Relaxed structures from a DFT study of the aqueous oxidation of the Si-H bond of SiH(SiH3)2-H (a cluster model of silicon) by HO2⁻; no further explicit waters

They can include metastable forms and fragments. Learned potentials proposed many of the starting structures.

The reactants' complex (9 H, 2 O and 3 Si atoms, charge -1, singlet), relaxed in B3LYP-D4 in a continuum of water:
14
pbc="F F F"
Si 0.894 0.185 1.788
Si -0.617 1.279 0.364
Si -1.899 -0.281 -0.833
H -1.528 2.125 1.186
O 2.052 -0.152 -2.178
O 2.024 -1.606 -1.881
H 0.148 -0.562 2.836
H 1.807 1.149 2.457
H 1.718 -0.79 1.025
H 0.116 2.172 -0.572
H -1.025 -1.234 -1.563
H -2.787 0.398 -1.814
H -2.75 -1.054 0.111
H 1.847 -1.631 -0.927

The products' complex (9 H, 2 O and 3 Si atoms, charge -1, singlet), relaxed in B3LYP-D4 in a continuum of water:
14
pbc="F F F"
Si 1.574 0.749 -0.39
Si -0.526 -0.266 -0.793
Si -0.385 -2.396 0.227
H -0.852 2.7 1.696
O -1.77 0.609 -0.28
O -1.245 2.907 0.836
H 1.797 1.003 1.064
H 2.698 -0.119 -0.851
H 1.735 2.062 -1.081
H -0.533 -0.551 -2.272
H -1.618 -3.214 0.025
H -0.189 -2.288 1.703
H 0.757 -3.2 -0.3
H -1.444 2.004 0.417
